Relaxed structures from a DFT study of the aqueous cleavage of the Si-Si bond of SiHF2-SiH3 (a cluster model of silicon) by HF2⁻; 3 further explicit waters

They can include metastable forms and fragments. Learned potentials proposed many of the starting structures.

The reactants' complex (4 F, 11 H, 3 O and 2 Si atoms, charge -1, singlet), relaxed in B3LYP-D4 in a continuum of water:
20
pbc="F F F"
F -1.216 1.861 1.856
Si -0.796 1.494 0.317
F -1.003 2.973 -0.366
Si 1.471 0.964 0.236
F -0.537 -0.842 1.428
F -0.563 -2.611 -0.03
O -0.121 0.99 -2.391
O -0.343 -1.748 -2.572
O 0.662 -0.794 3.813
H -1.886 0.677 -0.23
H 2.022 0.878 1.615
H 2.218 2.034 -0.479
H 1.707 -0.324 -0.457
H -0.548 -1.78 0.663
H -0.894 1.382 -2.822
H -0.241 0.015 -2.495
H -1.141 -2.039 -3.039
H -0.447 -2.088 -1.653
H 0.226 -0.822 2.929
H 1.431 -0.22 3.678

The products' complex (4 F, 11 H, 3 O and 2 Si atoms, charge -1, singlet), relaxed in B3LYP-D4 in a continuum of water:
20
pbc="F F F"
F -0.604 0.101 -2.679
Si -1.698 0.876 -1.736
F -1.376 2.339 -2.527
Si 2.224 1.199 -0.199
F -1.085 1.498 -0.337
F -1.996 -0.608 -0.904
O 0.69 -1.591 2.262
O -0.121 -2.469 -0.213
O -1.048 0.592 2.395
H -3.126 0.96 -2.077
H 3.705 1.09 -0.15
H 1.848 2.158 -1.265
H 1.651 -0.134 -0.495
H 0.466 -2.284 2.901
H -1.086 0.879 1.467
H -0.433 -0.177 2.386
H 0.423 -1.958 1.382
H -0.785 -1.804 -0.494
H 0.618 -2.35 -0.829
H 1.733 1.684 1.112

An intermediate (4 F, 11 H, 3 O and 2 Si atoms, charge -1, singlet), relaxed in B3LYP-D4 in a continuum of water:
20
pbc="F F F"
F 2.257 -1.084 0.931
Si 0.539 -1.409 1.043
F 0.531 -1.749 -0.59
Si 0.084 0.769 1.818
F -1.197 -1.747 1.081
F 0.53 2.012 -1.693
O -2.92 -0.383 -0.554
O -0.817 0.075 -2.195
O 3.006 0.837 -0.972
H 0.793 -2.588 1.9
H -1.083 1.381 1.128
H -0.274 0.68 3.264
H 1.231 1.71 1.71
H -0.073 1.208 -1.895
H -2.385 -0.882 0.102
H -3.233 0.4 -0.074
H -1.644 0.02 -1.643
H -0.278 -0.669 -1.863
H 2.78 0.162 -0.304
H 2.153 1.258 -1.194

An intermediate (4 F, 11 H, 3 O and 2 Si atoms, charge -1, singlet), relaxed in B3LYP-D4 in a continuum of water:
20
pbc="F F F"
F -1.121 1.927 -0.201
Si -1.158 0.888 -1.67
F -0.738 2.258 -2.656
Si 1.162 0.345 -1.386
F -1.618 -0.54 -0.583
F -1.209 -0.183 -3.048
O 1.395 -2.352 1.43
O -0.226 1.445 2.215
O -0.781 -0.988 1.723
H -2.627 1.173 -1.797
H 1.887 1.035 -0.267
H 1.453 -1.112 -1.135
H 2.001 0.65 -2.593
H 1.255 -3.313 1.438
H 0.065 -1.551 1.634
H 1.678 -2.146 0.521
H -0.501 1.734 1.306
H 0.728 1.615 2.262
H -0.5 -0.041 2.029
H -1.145 -0.844 0.777

An intermediate (4 F, 11 H, 3 O and 2 Si atoms, charge -1, singlet), relaxed in B3LYP-D4 in a continuum of water:
20
pbc="F F F"
F -2.136 1.566 2.512
Si -1.953 -0.006 1.921
F -2.642 0.427 0.492
Si 1.672 2.005 -1.116
F -0.323 0.138 1.945
F -1.758 -1.625 1.286
O -0.995 0.252 -1.913
O 2.157 -1.533 -0.247
O -0.31 -1.914 -0.866
H -2.728 -0.571 3.034
H 1.597 3.024 0.016
H 2.675 2.757 -1.986
H 2.713 1.101 -0.433
H -0.197 0.863 -1.737
H -0.846 -1.915 -0.024
H -1.679 0.554 -1.287
H 2.353 -1.747 0.68
H 2.323 -0.569 -0.325
H -0.593 -1.016 -1.362
H 0.672 -1.793 -0.593

An intermediate (4 F, 11 H, 3 O and 2 Si atoms, charge -1, singlet), relaxed in B3LYP-D4 in a continuum of water:
20
pbc="F F F"
F 1.41 0.515 0.985
Si 0.899 -1.092 1.497
F 0.323 -2.645 2.066
Si 0.9 -1.957 -0.693
F -1.594 1.732 1.551
F -2.471 0.114 -2.304
O -1.455 2.01 -1.169
O -0.535 -0.362 2.101
O 1.25 1.948 -1.302
H 2.059 -1.159 2.419
H 1.359 -1.018 -1.755
H 1.773 -3.164 -0.773
H -0.474 -2.404 -1.065
H -0.468 2.007 -1.294
H -1.576 1.931 -0.198
H -1.129 0.853 1.781
H -1.169 -0.989 2.485
H 1.379 1.41 -0.488
H 1.561 1.378 -2.022
H -2.04 0.891 -1.823
